Relaxed structures from a DFT study of an O vacancy near the interface of monoclinic HfO2(001) on amorphous SiO2

They can include metastable forms and reference structures, such as a clean host or a free molecule. Learned potentials proposed many of the starting structures, and made any amorphous part.

A periodic cell (Hf100O355Si78, charge +1, net moment 1 μB), relaxed in HSE06:
533
Lattice="11.5873 11.5557 0 -11.3424 11.5557 0 0 0 26.6217" pbc="T T T"
O 0.542 4.082 0.046
O -0.964 1.837 0.105
O 2.88 8.646 0.082
O -3.528 8.827 0.093
O 7.943 8.851 0.116
O -8.011 11.324 0.092
O 3.45 11.324 0.094
O -0.848 13.377 0.104
O 0.633 15.633 0.061
O 2.998 20.197 0.096
O 1.196 6.731 0.208
O 1.293 18.291 0.222
O -5.203 15.707 0.308
O 6.278 15.706 0.31
O -1.822 5.292 0.52
O 0.591 9.304 0.512
O -8.557 13.855 0.508
O 2.899 13.852 0.513
O 0.71 20.864 0.511
O -3.885 11.815 0.612
O 7.58 11.818 0.626
O -1.704 16.851 0.55
O 5.468 7.02 0.749
Hf -5.774 11.405 0.662
Hf 5.691 11.409 0.673
O -6.022 7.015 0.766
Hf 3.557 6.785 0.917
Hf -1.471 9.017 0.962
Hf 3.657 18.339 0.966
Hf -1.344 20.577 0.977
Hf 0.787 2.235 1.219
Hf -3.708 4.491 1.245
Hf 0.901 13.793 1.221
Hf -3.602 16.054 1.245
Hf -2.224 12.355 1.403
Hf 9.248 12.352 1.408
Hf -6.628 14.748 1.385
Hf 4.845 14.752 1.39
Hf 2.404 10.1 1.547
Hf 0.13 5.588 1.578
Hf -9.061 10.103 1.552
Hf 0.245 17.145 1.593
O 3.608 4.912 1.75
Hf -4.652 7.999 1.667
Hf 6.822 8.001 1.68
O -10.148 11.875 1.781
O 1.31 11.872 1.774
O 8.433 14.247 1.818
O -3.04 14.253 1.812
O 3.733 16.457 1.766
O -5.621 9.737 1.881
O 5.846 9.736 1.886
O -0.843 7.352 1.993
O -0.715 18.917 2.015
O -1.344 10.699 2.391
O 10.125 10.698 2.403
O -5.878 13.01 2.361
O 5.591 13.011 2.368
O 0.904 3.78 2.539
O -3.725 6.174 2.455
O 1.026 15.336 2.546
O -3.601 17.73 2.469
O -8.186 8.364 2.572
O 3.281 8.357 2.559
O -0.643 1.75 2.741
O -2.854 8.677 2.703
O 8.613 8.677 2.726
O -0.527 13.31 2.736
O 1.661 6.275 2.825
O -7.618 10.966 2.79
O 3.848 10.967 2.786
O -5.045 15.585 2.826
O 6.424 15.581 2.825
O 1.801 17.832 2.825
O -1.142 5.12 3.228
O -7.808 14.414 3.221
O 3.664 14.413 3.23
O -1.016 16.684 3.243
O 1.248 9.746 3.271
O -3.204 12.125 3.28
O 8.266 12.121 3.289
O 1.364 21.298 3.27
O -5.576 7.59 3.49
O 5.886 7.59 3.492
Hf 0.332 11.563 3.643
Hf 2.619 4.628 3.682
Hf -1.979 6.975 3.692
Hf -6.634 9.355 3.744
Hf 4.831 9.355 3.742
Hf -11.131 11.559 3.654
Hf 7.26 13.849 3.684
Hf -4.201 13.857 3.684
Hf 2.738 16.176 3.695
Hf -1.853 18.533 3.716
Hf -7.376 12.616 4.025
Hf 4.086 12.613 4.028
Hf 1.764 7.937 4.12
Hf -2.808 10.308 4.085
Hf 8.662 10.308 4.103
Hf 1.885 19.494 4.132
Hf -0.61 3.357 4.151
Hf -5.157 5.695 4.168
Hf -0.495 14.917 4.157
Hf -5.029 17.253 4.175
O -9.41 12.351 4.413
O 2.049 12.362 4.402
O -2.612 3.041 4.509
O 4.318 5.401 4.474
O -0.249 7.583 4.546
O -4.818 10.045 4.454
O 6.65 10.044 4.459
O -2.497 14.605 4.513
O 4.437 16.956 4.478
O -0.121 19.123 4.575
O -0.929 10.559 5.037
O -5.485 12.882 5.037
O 5.978 12.879 5.04
O 1.304 3.645 5.097
O -3.254 5.937 5.11
O 10.54 10.563 5.051
O 1.417 15.203 5.103
O -3.132 17.498 5.126
O -7.829 8.26 5.159
O 3.635 8.26 5.153
O -0.312 1.474 5.346
O -2.529 8.394 5.345
O 4.371 10.729 5.348
O -0.2 13.032 5.33
O 2.061 6.079 5.401
O -7.092 10.729 5.353
O -4.745 15.346 5.389
O 6.723 15.339 5.385
O 2.181 17.64 5.418
O -2.395 19.95 5.379
O 1.359 8.968 5.928
O -3.191 11.309 5.917
O 8.279 11.305 5.939
O -7.75 13.611 5.897
O 3.71 13.607 5.901
O 1.481 20.538 5.922
O -0.967 4.381 5.961
O -5.515 6.598 6.046
O -0.854 15.946 5.963
O 5.951 6.6 6.053
Hf 1.596 1.745 6.28
Hf -2.985 4.06 6.331
Hf -0.626 8.647 6.308
Hf -5.189 10.976 6.289
Hf 6.277 10.969 6.295
Hf 1.706 13.311 6.273
Hf -0.496 20.187 6.344
Hf 3.924 6.372 6.361
Hf -2.872 15.631 6.353
Hf 4.043 17.919 6.371
Hf -8.365 9.665 6.742
Hf 3.099 9.674 6.738
Hf -1.453 12.002 6.698
Hf 10.022 11.987 6.715
Hf -6.028 14.316 6.713
Hf 5.432 14.311 6.712
Hf 0.787 5.06 6.764
Hf -3.774 7.359 6.769
Hf 0.882 16.634 6.788
Hf -3.653 18.916 6.798
O 2.114 11.458 7.02
O 4.357 4.54 7.134
O -4.759 9.133 7.096
O 6.702 9.131 7.099
O -9.337 11.456 7.05
O -2.39 13.81 7.139
O 9.095 13.806 7.146
O 4.477 16.093 7.133
O -0.162 6.85 7.189
O -0.037 18.423 7.244
O -0.6 10.304 7.628
O 1.642 3.359 7.708
O -5.145 12.616 7.665
O 6.338 12.614 7.666
O 1.764 14.923 7.712
O -0.469 21.848 7.651
O -2.9 5.658 7.758
O -7.472 7.968 7.762
O 3.988 7.972 7.754
O -2.783 17.225 7.784
O -6.685 10.53 7.937
O 4.777 10.535 7.93
O 0.209 12.87 7.94
O 0.1 1.309 7.969
O 2.441 5.927 8.012
O -2.111 8.216 7.981
O -4.34 15.196 8.006
O 7.134 15.181 7.99
O 2.563 17.481 8.04
O -1.995 19.763 8.037
O 2.026 9.353 8.531
O -2.536 11.661 8.509
O 8.971 11.669 8.547
O -7.081 13.99 8.534
O 4.403 13.995 8.536
O 2.123 20.865 8.511
O -0.3 4.715 8.641
O -0.199 16.272 8.623
O -4.8 7.039 8.67
O 6.655 7.051 8.694
Hf -5.81 8.811 8.926
Hf 5.652 8.823 8.946
Hf -10.383 11.12 8.878
Hf 1.082 11.144 8.856
Hf -3.455 13.449 8.905
Hf 8.033 13.442 8.907
Hf 3.331 4.218 8.954
Hf -1.217 6.522 8.975
Hf 3.422 15.757 8.959
Hf -1.13 18.074 9.069
Hf -2.086 9.868 9.309
Hf -6.648 12.162 9.293
Hf 4.828 12.16 9.285
Hf 0.154 2.891 9.38
Hf -4.398 5.195 9.405
Hf 2.494 7.572 9.419
Hf 9.373 9.839 9.363
Hf 0.264 14.46 9.375
Hf 2.59 19.115 9.448
Hf -4.273 16.783 9.47
O 2.822 11.865 9.632
O -4.07 9.516 9.727
O 7.384 9.571 9.714
O -8.641 11.807 9.681
O 5.197 16.438 9.842
O -1.824 2.51 9.898
O 0.485 7.171 9.876
O -1.724 13.997 9.878
O -6.285 16.461 9.856
O 0.635 18.66 9.928
O -0.213 10.138 10.175
O -0.091 21.703 10.21
O 2.009 3.207 10.288
O -4.765 12.384 10.268
O 6.719 12.427 10.258
O 2.127 14.737 10.307
O -2.513 5.457 10.413
O -7.057 7.736 10.382
O 4.396 7.807 10.379
O -2.393 16.94 10.416
O -6.323 10.219 10.516
O 5.139 10.255 10.518
O 0.583 12.554 10.543
O -4.035 14.841 10.544
O 7.48 14.879 10.549
O 0.459 1.008 10.559
O 2.735 5.759 10.577
O -1.798 7.961 10.623
O 2.94 17.15 10.637
O -1.666 19.474 10.731
O -2.492 10.922 11.133
O -7.037 13.198 11.076
O 4.447 13.178 11.075
O 2.221 20.376 11.119
O 2.08 8.724 11.185
O 8.964 10.945 11.16
O -0.109 15.423 11.26
O -0.18 3.872 11.42
O -4.79 6.131 11.437
Hf -9.026 12.738 11.545
Hf 2.449 12.755 11.515
O -4.65 17.601 11.531
Hf -2.217 3.636 11.629
Hf -4.403 10.441 11.592
Hf 7.05 10.454 11.599
Hf -2.145 15.185 11.592
Hf 4.789 17.47 11.605
Hf 4.63 5.804 11.673
Hf 0.127 8.254 11.687
Hf 0.219 19.781 11.724
Hf -0.705 11.54 11.814
Hf 10.756 11.513 11.839
Hf -5.219 13.743 11.822
Hf 6.254 13.77 11.795
Hf 1.722 4.597 11.9
Hf -7.617 9.439 11.894
Hf 3.871 9.403 11.898
Hf -3.027 7.058 11.965
Hf 1.655 16.134 12.041
O 7.459 8.725 12.336
O 2.983 11.073 12.252
O -3.955 8.692 12.367
O -8.424 11.122 12.359
Hf -2.972 18.556 12.377
O 5.136 15.423 12.496
O -6.307 15.363 12.638
O 1.574 18.407 12.582
O 1.242 6.682 12.716
O -0.405 9.842 12.676
O -0.332 21.376 12.719
O -1.699 13.174 12.8
O 9.762 13.215 12.806
O 2.664 14.437 12.845
O 2.509 2.837 12.877
O -4.136 12.198 12.879
O 7.316 12.235 12.882
O 3.875 7.616 12.988
O -7.468 7.677 12.993
O -3.714 14.594 13.046
O -2.22 5.086 13.076
O -5.986 10.446 13.091
O 5.433 10.496 13.088
O 7.766 14.638 13.053
O -2.015 16.481 13.111
O -1.204 7.266 13.155
O -10.645 12.183 13.15
O 0.827 12.193 13.151
O -0.873 18.6 13.167
O 3.144 5.318 13.348
O 3.394 16.922 13.275
Si 4.113 14.672 13.545
Si 2.598 6.825 13.629
O -6.589 13.067 13.617
Si -3.084 13.226 13.645
O 4.907 13.164 13.594
Si -7.374 14.563 13.586
Si 2.827 18.415 13.596
Si 8.367 13.252 13.65
O 0.575 16.314 13.662
Si -0.775 17.121 13.952
Si -1.669 6.089 14.202
Si 5.148 11.614 14.227
O 1.58 9.787 14.29
Si -6.3 11.533 14.251
O 1.73 21.351 14.272
O -3.261 18.505 14.365
Si -10.619 11.259 14.467
Si 0.815 11.257 14.456
O -3.052 6.763 14.768
O -0.705 10.995 15.027
O 3.882 11.093 15.038
O 2.24 7.376 15.106
O -7.506 10.94 15.104
O 10.808 11.018 15.072
O -7.547 14.943 15.103
O 4.015 15.064 15.066
O 2.426 18.942 15.073
O -3.139 13.204 15.267
O 8.309 13.226 15.271
O -5.189 11.762 15.388
O 6.243 11.793 15.388
O -0.861 5.464 15.466
Si 1.728 20.331 15.545
Si 1.612 8.793 15.58
O 8.965 9.125 15.59
O -0.935 16.927 15.558
O -9.781 11.948 15.693
O 1.592 11.921 15.736
O -2.49 9.137 15.814
Si -3.103 19.224 15.78
O 0.18 20.185 15.951
Si -0.978 21.332 16.028
Si -3.061 7.657 16.126
O 0.071 8.673 16.052
Si -1.066 9.844 16.104
Si -4.453 12.919 16.225
Si 7.001 12.924 16.239
Si -8.548 11.086 16.312
Si 2.895 11.127 16.297
O 6.78 7.854 16.424
O -5.356 14.266 16.401
O 6.113 14.278 16.445
Si -6.758 15.091 16.491
Si 4.722 15.125 16.503
O 4.725 5.127 16.708
O -4.55 7.687 16.655
O -9.038 9.576 16.701
O 2.501 9.587 16.683
O 4.916 16.699 16.795
O -2.303 18.447 16.987
Si -0.943 5.798 17.099
Si -1.079 17.403 17.096
O -2.125 6.896 17.212
O 0.475 6.417 17.515
O 10.285 10.343 17.521
O 3.547 11.884 17.547
O 3.645 14.521 17.533
O -6.866 7.713 17.629
O -1.087 10.502 17.553
O -7.906 11.854 17.565
O -7.776 14.503 17.583
O 0.286 18.127 17.575
O 4.63 7.656 17.715
O -4.136 12.333 17.697
O 7.335 12.321 17.696
Si 6.127 8.306 17.811
O -5.11 9.895 17.84
Si -5.381 8.318 17.881
O 6.335 9.895 17.886
Si 4.333 17.711 17.921
Si 4.331 6.077 17.962
O 2.753 17.571 18.084
O -1.227 4.596 18.175
O -1.305 16.264 18.273
O 2.811 5.891 18.411
Si -8.234 13.204 18.405
Si 3.208 13.23 18.386
O 1.535 1.665 18.725
Si -4.408 11.076 18.708
Si 7.057 11.074 18.724
O 1.638 13.211 18.73
Si 1.348 17.944 18.766
Si 1.353 6.336 18.873
O 5.279 5.535 19.143
Si -1.358 10.632 19.129
Si 10.098 10.598 19.09
O 6.745 7.711 19.2
O -4.889 7.783 19.331
O -2.968 10.673 19.347
O 5.08 17.258 19.274
O 8.499 10.694 19.372
O 10.881 11.948 19.492
O 1.379 7.755 19.609
O -0.609 11.961 19.622
O 1.493 19.294 19.617
Si -0.674 4.365 19.725
O -7.337 13.225 19.726
O 4.123 13.257 19.695
Si -0.578 15.961 19.728
O 0.827 16.764 19.732
O 0.682 5.237 19.843
Si 0.438 1.448 19.9
O -0.686 9.382 19.912
O -5.482 11.343 19.878
O 5.984 11.376 19.887
Si 0.549 13.039 19.921
O -0.551 20.956 19.932
Si 6.281 6.413 20.04
O -0.252 14.419 20.016
O -0.343 2.839 20.074
Si -5.368 6.458 20.12
O -4.116 5.479 20.326
O -3.8 17.057 20.381
Si 0.762 8.936 20.497
O -9.591 10.12 20.478
O 1.83 10.162 20.466
Si 0.891 20.48 20.505
Si -6.469 12.305 20.716
Si 4.97 12.327 20.698
O -1.705 4.851 20.867
O -1.446 16.41 21.021
O -10.096 12.534 21.242
O 1.373 12.591 21.262
O 5.473 6.775 21.409
Si -3.152 5.014 21.536
O -6.041 6.819 21.545
O -5.432 13.245 21.509
O 5.977 13.267 21.52
Si -9.207 11.214 21.623
Si 2.234 11.246 21.617
O -7.6 11.515 21.602
O 3.841 11.529 21.576
Si -2.918 16.566 21.632
O 0.585 8.478 22.041
O -6.071 15.721 21.959
O 5.336 15.741 22
O 7.866 15.152 22.134
O 0.702 20.029 22.052
O -3.544 15.148 22.182
Si -5.045 14.539 22.374
Si 6.371 14.555 22.381
Si 5.06 5.673 22.519
Si 5.139 17.231 22.61
O -3.173 6.182 22.681
O -2.973 17.733 22.775
O -9.704 10.579 23.049
O 1.745 10.595 23.039
O 3.567 5.796 23.064
O 3.648 17.362 23.139
Si 0.765 9.324 23.407
Si 0.892 20.873 23.417
O -5.323 17.389 23.811
O -5.456 5.802 23.877
O -0.676 9.805 23.93
O -5.271 14.016 23.899
O 6.181 14.034 23.911
Si -4.07 6.591 23.986
Si -3.939 18.153 24.022
O -0.541 21.37 23.951
O -4.359 8.152 24.243
O 1.719 4.682 24.348
O 7.12 8.159 24.272
O -1.208 12.241 24.325
O 10.263 12.252 24.333
O -0.212 2.978 24.414
O -0.126 14.529 24.422
O 1.808 16.219 24.38
Si 3.234 5.17 24.53
O -3.176 10.386 24.475
O 8.299 10.396 24.49
O 1.336 8.394 24.594
O -7.809 12.982 24.584
O 3.655 12.978 24.591
Si 3.315 16.711 24.589
O 1.458 19.936 24.602
O -0.744 5.491 24.755
Si -1.652 10.748 24.785
Si 9.823 10.759 24.8
O -0.663 17.039 24.773
Si -6.529 13.98 24.89
Si 4.927 13.98 24.906
O -7.192 15.438 24.908
O 4.248 15.432 24.953
Si 0.348 4.354 25.059
Si 0.428 15.901 25.075
Si -0.364 1.609 25.208
Si -0.253 13.153 25.206
O -3.307 6.021 25.298
Si -4.189 9.4 25.278
Si 7.286 9.415 25.297
O -3.227 17.576 25.367
O 3.468 6.22 25.677
O -5.512 10.196 25.702
O 5.957 10.206 25.71
O -10.208 12.629 25.68
O 1.251 12.628 25.671
O 3.551 17.758 25.734
Si -1.77 6.204 25.771
Si -1.672 17.76 25.8
O -1.313 7.71 26.004
Si -8.572 12.65 25.977
Si 2.885 12.648 25.982
O -1.211 19.266 26.02
Si 1.381 8.213 26.192
Si 1.502 19.766 26.2
O -1.492 10.747 26.402
O 9.979 10.761 26.418
O -6.134 13.381 26.364
O 5.332 13.38 26.376
